Relaxed structures: amorphous Bi64Ga36 oxide

A learned potential made each cell by melting and quenching, and DFT then relaxed it at 0 K.

A cell of the glass, with its volume free (Bi26Ga14O60), relaxed in r2SCAN+rVV10:
100
Lattice="11.9172 0 0 0 11.9172 0 0 0 11.9172" pbc="T T T"
O 1.709 0.161 0.15
Bi 3.19 7.717 0.175
O 9.433 10.865 0.231
O 2.625 3.292 0.258
Bi 11.379 0.113 0.37
O 1.615 6.161 0.541
O 11.832 9.965 0.524
O 8.954 8.007 0.64
Bi 6.761 8.414 0.616
O 4.555 0.831 1.402
Ga 1.975 4.598 1.434
O 9.216 5.096 1.623
O 6.772 10.577 1.683
O 4.643 7.425 1.805
O 0.613 4.065 2.522
O 3.42 4.687 2.593
Bi 3.49 2.151 2.695
Bi 6.73 3.949 2.653
Bi 4.711 10.802 2.746
Bi 10.321 3.643 2.837
Bi 11.063 7.658 2.984
Ga 4.371 6.164 3.091
Bi 8.074 11.723 3.141
O 2.444 9.629 3.464
Bi 0.977 11.139 3.463
O 5.3 2.708 3.656
O 6.101 5.693 3.686
O 11.366 9.684 3.729
O 8.291 3.361 3.916
O 8.494 9.812 3.885
O 3.534 0.378 4.04
O 10.78 5.376 4.004
O 6.182 11.803 4.045
O 0.907 7.115 4.059
Bi 7.191 7.864 4.118
O 5.429 9.075 4.461
Ga 2.335 8.169 4.584
Bi 0.938 4.883 4.704
O 3.568 6.765 4.651
O 9.716 7.676 4.709
O 9.15 0.262 5.05
O 11.434 2.997 5.03
O 0.507 11.77 5.417
Bi 5.09 1.118 5.614
Bi 9.828 9.973 5.563
Bi 9.766 5.945 6.027
Bi 8.738 2.02 6.139
O 7.304 6.962 6.053
Ga 4.67 9.38 6.101
O 2.808 8.916 6.214
Bi 0.305 1.767 6.537
O 11.861 5.759 6.495
O 3.041 1.486 6.691
Bi 4.602 6.19 6.671
O 4.567 11.126 6.686
O 7.948 9.838 6.794
O 4.791 3.718 6.992
O 7.078 1.045 7.091
O 1.57 3.793 7.284
Bi 2.423 11.273 7.261
O 9.72 7.666 7.383
O 5.263 8.205 7.392
O 10.272 1.353 7.502
Ga 3.175 3.017 7.671
O 2.586 6.454 7.658
Bi 7.564 8.129 7.858
O 0.513 9.064 7.988
Ga 0.994 5.392 8.095
Ga 2.161 8.189 8.214
Ga 11.031 8.073 8.631
Ga 5.615 3.859 8.671
O 5.734 5.709 8.74
O 3.128 9.683 8.72
Bi 10.059 11.302 8.779
Ga 7.01 1.226 8.923
O 11.581 6.384 9.102
O 2.417 0.287 9.275
O 7.056 3.018 9.275
O 3.897 3.3 9.423
Bi 5.187 10.096 9.565
O 8.475 0.365 9.737
O 10.095 9.164 9.839
O 1.386 4.86 9.937
O 5.734 0.393 9.984
O 1.92 7.75 10.134
O 11.495 0.007 10.178
Ga 5.561 6.381 10.426
Bi 1.669 10.484 10.467
Ga 2.962 4.331 10.687
Ga 0.679 6.48 10.76
O 5.055 8.149 10.778
O 7.061 9.877 10.922
Bi 3.609 0.99 11.201
O 3.88 10.663 11.204
O 4.039 5.747 11.25
O 7.071 6.418 11.457
Bi 9.289 6.03 11.65
O 11.163 7.257 11.695
Ga 10.306 9.09 11.721
Bi 7.514 11.762 11.734

A cell of the glass, with its volume free (Bi25Ga15O60), relaxed in r2SCAN+rVV10:
100
Lattice="11.7324 0 0 0 11.7324 0 0 0 11.7324" pbc="T T T"
O 8.335 9.703 0.035
O 0.496 1.601 0.06
O 7.393 7.042 0.239
Bi 10.003 3.837 0.251
O 2.269 3.621 0.398
Ga 11.153 6.82 0.449
Bi 2.33 5.892 0.501
O 1.57 10.309 0.522
O 8.441 2.248 0.808
Ga 6.861 10.564 0.779
O 5.497 9.238 0.9
Ga 3.409 9.883 0.855
O 0.219 5.29 1.126
Ga 8.466 8.226 1.133
O 4.051 11.554 1.265
Bi 6.88 3.575 1.377
Ga 1.209 2.54 1.495
O 10.252 7.968 1.56
O 5.225 2.09 1.688
O 9.279 4.783 1.979
O 11.374 2.826 2.442
O 3.339 8.87 2.435
Bi 9.136 0.815 2.476
Bi 5.359 7.684 2.459
O 7.505 11.076 2.489
Ga 4.124 0.99 2.714
O 2.511 2.001 2.707
O 7.485 8.276 2.703
Bi 11.324 9.045 3.229
Bi 3.429 4.142 3.313
Bi 10.92 4.732 3.41
O 7.857 2.124 3.469
O 0.608 7.253 3.57
Ga 3.773 9.852 3.985
O 3.634 6.264 4.166
O 5.404 8.989 4.184
O 3.802 11.66 4.198
O 9.599 8.351 4.305
Bi 7.704 9.703 4.282
O 4.641 2.875 4.413
O 9.551 11.302 4.362
O 1.753 3.835 4.643
Ga 2.083 7.158 4.618
Bi 1.612 1.399 5.008
Ga 8.348 2.835 5.066
O 9.765 3.981 5.076
O 2.611 8.936 5.142
O 11.612 9.497 5.615
O 7.025 3.961 5.746
O 11.41 1.766 5.918
Ga 10.17 8.351 6.082
O 1.774 6.224 6.258
O 6.556 6.796 6.261
Ga 2.165 4.264 6.442
Bi 10.241 11.654 6.364
O 8.714 1.575 6.467
Bi 5.272 3.029 6.459
Ga 1.515 9.68 6.472
O 2.661 2.329 6.61
Bi 4.506 6.969 6.581
O 1.754 11.479 6.718
O 4.013 4.762 6.805
O 8.926 9.396 6.944
O 10.53 6.827 6.975
Bi 7.887 5.576 7.258
Bi 10.447 3.069 7.441
Bi 6.951 0.036 7.833
O 0.838 4.246 7.769
O 1.65 8.563 7.883
Bi 0.609 6.552 8.057
Bi 3.121 0.704 8.187
O 6.496 4.402 8.482
O 4.557 6.848 8.734
O 8.886 11.492 8.669
O 11.346 1.656 8.841
O 6.687 9.887 8.899
O 6.163 1.579 9.002
O 7.802 6.998 9.074
Bi 8.674 9.194 9.142
O 8.917 2.689 9.233
O 2.912 2.503 9.349
Ga 7.194 3.112 9.711
Bi 4.424 4.884 9.676
O 2.26 11.45 9.851
Bi 1.169 3.382 10.055
O 2.211 5.407 10.119
Bi 9.87 0.856 10.226
Bi 1.433 9.187 10.2
O 11.274 10.864 10.363
Bi 5.464 8.036 10.496
Ga 8.297 6.174 10.649
O 10.142 6.118 10.824
O 3.498 8.945 10.935
O 5.896 3.203 11.131
O 8.044 4.413 11.094
Ga 0.973 11.707 11.204
O 6.596 0.211 11.4
Bi 4.824 1.272 11.354
O 4.701 6.179 11.4
O 0.996 7.526 11.591

A cell of the glass, with its volume free (Bi26Ga14O60), relaxed in r2SCAN+rVV10:
100
Lattice="11.7581 0 0 0 11.7581 0 0 0 11.7581" pbc="T T T"
Bi 9.521 3.229 0.257
O 0.22 6.464 0.333
O 9.477 7.957 0.312
O 11.282 10.858 0.297
Ga 10.168 6.273 0.483
O 2.767 7.763 0.614
Bi 2.791 9.98 0.676
O 4.523 3.317 0.897
Ga 3.96 6.403 0.938
Bi 2.375 3.295 1.344
O 7.117 9.473 1.259
Bi 8.305 0.25 1.423
O 7.442 2.229 1.359
O 2.586 5.442 1.746
Bi 7.141 5.797 1.737
Ga 1.253 7.19 1.651
O 2.046 0.262 1.819
Ga 8.787 8.736 1.805
O 9.619 5.453 2.027
O 1.044 9.114 1.951
O 5.268 6.876 2.145
Bi 11.713 11.031 2.416
O 3.854 9.987 2.495
O 9.946 1.269 2.575
O 7.838 7.49 2.83
O 9.75 9.875 2.803
Bi 6.111 2.489 2.955
O 0.327 3.905 3.031
Bi 5.822 8.905 3.019
O 6.182 0.315 3.309
O 0.429 6.748 3.278
O 3.236 3.121 3.379
Ga 10.946 5.357 3.37
O 6.922 4.948 3.602
Bi 3.122 0.127 3.676
Ga 9.28 1.625 4.26
Bi 2.873 4.963 4.298
O 7.675 2.48 4.512
Ga 0.489 2.769 4.45
O 1.22 1.117 4.552
Bi 1.71 8.381 4.594
O 1.6 10.508 4.558
O 7.252 9.613 4.74
O 10.015 5.541 4.937
O 8.691 0.004 4.969
Bi 7.951 6.268 5.027
Ga 6.748 11.412 4.982
O 10.579 2.531 5.24
Bi 9.423 9.803 5.228
O 5.608 7.292 5.446
O 4.76 10.538 5.52
O 1.476 3.925 5.582
Ga 0.981 0.017 6.115
O 4.081 4.59 6.074
Bi 6.028 2.733 6.21
Ga 4.82 8.784 6.181
O 3.102 8.059 6.261
O 0.413 8.395 6.321
O 11.022 11.134 6.423
O 6.929 4.996 6.51
O 6.406 0.57 6.568
O 3.81 1.701 6.557
Ga 5.252 5.895 6.627
O 2.293 10.869 7.174
O 0.895 1.612 7.282
Bi 10.72 6.243 7.283
Bi 10.603 2.582 7.443
Bi 2.392 3.162 7.394
O 8.736 9.961 7.376
Bi 4.466 11.572 7.454
O 9.433 4.499 7.677
O 8.697 7.059 7.854
Bi 1.728 8.92 7.93
O 5.099 9.236 7.94
O 0.233 4.191 8.068
Ga 10.348 10.661 8.138
O 6.726 2.891 8.195
O 5.29 6.074 8.434
Bi 7.656 4.867 8.74
Ga 8.313 8.646 8.684
O 10.118 0.59 8.959
O 0.213 10.165 9.008
O 11.629 7.099 9.157
Bi 7.935 1.087 9.57
Bi 4.797 7.86 9.6
O 9.555 9.568 9.734
O 6.896 8.537 9.944
Bi 0.42 4.955 10.206
O 8.212 3.081 10.295
Bi 11.559 0.716 10.622
Bi 4.686 3.883 10.628
O 2.614 3.951 10.687
Bi 11.268 8.805 10.707
O 9.928 5.172 10.789
O 11.485 2.908 11.05
O 7.017 11.624 11.16
O 4.992 5.896 11.265
O 4.73 9.529 11.277
Ga 6.511 9.875 11.274
O 9.481 1.048 11.426

A cell of the glass, with its volume free (Bi25Ga15O60), relaxed in r2SCAN+rVV10:
100
Lattice="11.8505 0 0 0 11.8505 0 0 0 11.8505" pbc="T T T"
Ga 7.755 0.513 0.196
Bi 7.178 3.738 0.158
O 3.169 3.161 0.272
O 7.679 7.921 0.274
O 10.577 8.657 0.271
O 0.633 3.967 0.59
O 2.114 0.654 0.696
O 10.333 5.931 0.821
Ga 6.334 6.723 0.816
O 1.101 6.987 0.881
O 6.248 0.834 1.167
Bi 8.628 9.641 1.417
O 9.084 0.245 1.501
O 8.975 3.327 1.53
Bi 0.337 11.352 1.466
O 7.401 5.412 1.606
O 1.518 9.435 1.552
Ga 11.821 8.291 1.664
O 5.003 7.474 1.788
Bi 2.723 4.58 1.923
O 4.775 4.195 2.24
Ga 2.813 1.252 2.288
O 11.482 1.546 2.288
Ga 9.646 1.791 2.283
O 6.709 9.988 2.34
Bi 9.359 5.259 2.545
Ga 5.64 11.586 2.558
O 11.034 9.759 2.848
O 4.251 10.226 2.793
O 2.122 2.811 3.039
Ga 5.464 8.771 2.976
O 4.427 1.196 3.081
O 11.407 7.2 3.216
O 1.668 11.789 3.183
Bi 5.894 2.82 3.305
O 11.373 4.256 3.598
O 8.645 7.886 3.768
Bi 2.409 9.924 3.92
O 9.386 1.922 4.135
Ga 10.383 8.501 4.072
O 6.509 0.191 4.194
Bi 0.296 2.37 4.161
Ga 0.096 5.833 4.402
O 1.892 5.925 4.511
O 5.749 8.322 4.783
Bi 8.708 0.112 4.963
O 5.592 3.688 5.2
O 3.849 10.866 5.486
Bi 7.759 8.176 5.703
O 1.2 10.715 5.715
O 10.736 6.148 5.753
O 10.334 9.066 5.798
Ga 5.753 0.072 5.878
O 10.515 0.164 6.375
O 7.464 1.041 6.393
Bi 2.795 6.086 6.403
Ga 11.41 10.383 6.435
O 2.881 3.803 6.47
Bi 8.756 4.308 6.471
O 7.591 6.175 6.498
Bi 4.644 8.996 6.772
O 4.595 1.094 6.867
O 6.196 10.423 6.912
Bi 2.617 0.06 6.951
O 0.265 2.509 6.981
Bi 4.92 3.299 7.116
O 1.524 7.893 7.146
O 1.076 5.358 7.533
Ga 10.921 1.354 7.734
Ga 1.521 3.56 7.731
Bi 11.345 6.805 7.697
O 7.194 3.843 7.883
O 9.412 2.434 8.037
O 9.822 5.104 8.142
O 6.165 8.138 8.16
O 11.774 9.975 8.223
O 3.116 10.226 8.192
O 4.721 5.513 8.286
Ga 1.62 9.137 8.518
Bi 7.581 1.517 8.585
Bi 6.74 6.074 8.687
O 8.729 11.442 8.708
O 8.996 8.826 9.259
Bi 7.213 9.915 9.304
O 11.408 0.736 9.371
O 2.29 3.252 9.368
Bi 10.173 3.866 9.853
Bi 10.468 10.692 9.853
O 11.38 5.735 10.157
O 1.424 8.66 10.247
Bi 4.046 4.5 10.38
O 8.445 4.754 10.645
O 8.127 1.871 10.837
Bi 9.434 7.176 10.974
O 2.738 5.913 11.11
Bi 1.38 2.35 11.237
O 5.85 5.716 11.169
O 8.037 10.643 11.38
Ga 0.237 5.624 11.846
Bi 2.711 8.049 11.777

A cell of the glass, with its volume free (Bi26Ga14O60), relaxed in r2SCAN+rVV10:
100
Lattice="11.7561 0 0 0 11.7561 0 0 0 11.7561" pbc="T T T"
O 6.601 5.976 0.074
Bi 2.236 8.422 0.16
O 4.227 0.776 0.414
O 9.059 8.313 0.364
O 7.397 2.007 0.658
Bi 5.318 2.843 0.673
O 1.84 2.509 1.069
O 10.044 11.369 1.114
O 6.317 8.733 1.319
Bi 5.396 6.321 1.801
O 3.753 4.613 1.907
Bi 8.448 4.667 2.044
Bi 1.598 4.346 2.163
Bi 2.959 0.935 2.27
O 6.276 4.294 2.261
O 10.345 6.07 2.272
Bi 10.911 8.08 2.347
Bi 8.448 0.552 2.387
O 4.82 2 2.585
O 9.351 2.438 2.633
Ga 7.479 8.537 2.711
O 7.406 6.621 2.794
O 9.207 9.073 3.117
O 2.464 2.776 3.602
O 11.747 3.955 3.736
Bi 4.444 3.783 3.906
O 9.662 0.254 4.225
O 8.983 4.709 4.169
Ga 10.759 5.495 4.157
Bi 4.379 9.315 4.184
O 11.446 7.264 4.289
O 6.68 9.022 4.331
O 3.771 11.43 4.411
O 2.531 8.037 4.584
Bi 9.594 2.533 4.745
O 5.096 6.501 4.663
O 11.628 9.904 4.73
O 7.548 2.089 4.775
O 2.536 5.019 4.952
Bi 7.19 6.594 5.22
Bi 9.59 10.113 5.225
Ga 0.899 8.463 5.381
Bi 1.179 3.539 5.649
O 4.758 2.376 5.72
Ga 4.074 0.654 5.931
Ga 6.523 2.851 6.042
O 11.139 4.903 6.033
Bi 3.434 6.624 6.103
O 6.794 4.684 6.252
O 4.542 9.042 6.267
Bi 0.776 11.721 6.596
O 9.69 7.433 6.802
O 2.586 1.157 6.891
O 0.921 7.322 6.9
O 1.507 9.764 6.868
Bi 6.511 9.77 7.078
O 5.291 11.672 7.112
Ga 11.142 6.341 7.152
O 10.431 10.828 7.261
O 6.862 7.145 7.494
O 7.827 11.622 7.638
O 1.758 4.037 7.816
O 6.665 2.662 7.876
O 4.415 5.128 8.011
Ga 6.434 0.892 8.212
Ga 8.563 7.646 8.219
Bi 6.464 5.044 8.385
Bi 3.454 2.944 8.472
Bi 0.012 9.222 8.531
Ga 9.243 11.064 8.723
Bi 3.691 8.876 8.817
O 0.667 11.352 8.752
O 8.562 9.321 8.939
O 11.272 6.264 9.014
O 5.737 9.543 9.061
Bi 10.663 2.582 9.297
Bi 1.808 5.64 9.648
O 3.567 10.863 9.633
O 9.114 1.034 9.67
O 2.108 1.678 9.739
O 8.468 6.583 9.725
O 1.611 8.838 9.946
O 6.078 0.885 10.034
Ga 1.973 11.643 10.034
O 9.272 3.898 10.063
O 3.004 3.977 10.444
O 0.346 4.196 10.431
O 10.458 10.553 10.358
Bi 10.164 5.694 10.74
Ga 7.761 1.046 10.908
O 4.088 8.205 10.905
Ga 1.505 2.811 11.048
O 11.445 1.816 11.114
Bi 7.074 7.92 11.082
Bi 5.24 10.882 11.114
O 7.655 11.014 11.487
Ga 11.337 0.04 11.559
O 1.482 6.492 11.734
Ga 9.219 10.069 11.681
O 1.313 11.221 11.723

A cell of the glass, with its volume free (Bi26Ga14O60), relaxed in r2SCAN+rVV10:
100
Lattice="11.7166 0 0 0 11.7166 0 0 0 11.7166" pbc="T T T"
Ga 5.426 1.861 0.08
Bi 0.18 1.889 0.229
Bi 1.493 7.865 0.223
O 2.106 2.793 0.345
O 3.426 5.079 0.413
O 2.352 10.397 0.594
Bi 5.282 6.307 0.992
Bi 8.652 2.958 1.083
O 10.76 6.424 1.093
Ga 6.904 11.319 1.117
O 4.477 8.311 1.211
O 6.835 1.458 1.332
O 11.001 3.397 1.37
Bi 9.229 7.945 1.355
O 4.47 2.478 1.526
O 5.106 10.985 1.517
O 7.471 6.767 1.629
Ga 3.11 3.776 1.734
O 8.038 10.32 2.096
Bi 10.018 11.174 2.053
Bi 2.765 0.092 2.167
O 6.939 4.129 2.266
O 9.279 1.409 2.511
Bi 11.422 5.041 2.683
O 0.708 0 2.906
O 1.716 3.644 2.952
O 9.377 4.434 3.094
Ga 7.917 5.651 3.119
O 4.341 4.374 3.238
Bi 5.011 9.314 3.215
Bi 5.784 2.655 3.289
O 9.251 7.113 3.49
O 3.106 10.211 3.487
O 10.288 10.041 3.839
O 4.24 7.451 4.232
Ga 4.822 5.733 4.347
O 6.743 5.938 4.527
Bi 9.606 2.667 4.552
Bi 0.574 10.543 4.698
O 3.753 1.44 4.784
Bi 1.606 2.586 4.816
O 11.381 3.989 4.98
Bi 9.333 8.344 5.226
O 7.616 3.366 5.267
O 11.402 0.588 5.441
O 7.339 8.948 5.493
O 4.948 10.153 5.631
O 7.253 0.615 5.726
Ga 4.05 0.035 5.954
O 4.944 5.061 6.071
O 2.235 4.087 6.174
Ga 6.88 4.881 6.158
O 9.514 6.061 6.237
Bi 5.31 8.121 6.328
Bi 11.701 5.615 6.449
O 2.239 11.349 6.533
O 9.528 2.137 6.769
Ga 10.324 0.415 6.929
Ga 7.6 2.021 6.872
O 9.429 10.545 7.032
Bi 4.074 3.323 7.094
Bi 7.193 10.752 7.092
O 3.1 8.243 7.288
O 0.365 9.605 7.495
O 4.925 0.485 7.577
O 6.642 3.419 7.602
O 7.008 6.056 7.615
Ga 2.175 9.732 7.716
Ga 8.848 6.493 7.953
Ga 1.462 0.598 8.064
O 11.646 4.389 8.074
O 11.428 0.845 8.383
O 7.915 0.851 8.417
O 10.67 7.186 8.423
O 8.32 8.322 8.387
O 2.61 1.957 8.594
O 5.386 8.518 8.635
Bi 10.222 3.032 8.891
O 4.368 4.432 8.933
Bi 10.501 9.292 8.897
Ga 3.907 0.649 9.076
O 8.943 4.944 9.113
Bi 3.815 7.092 9.086
O 2.515 11.01 9.087
Bi 6.596 4.598 9.422
Bi 7.088 8.506 10.131
Ga 7.843 1.013 10.229
Bi 2.249 4.15 10.319
O 0.09 3.262 10.395
O 2.825 8.46 10.391
Bi 10.725 6.179 10.481
O 6.656 2.508 10.569
O 5.665 6.765 10.643
O 1.318 6.108 10.671
O 4.365 0.711 10.831
O 8.805 7.369 10.944
O 11.474 8.36 10.865
O 7.229 11.166 11.004
O 9.399 1.61 11.09
Bi 4.187 10.026 11.359
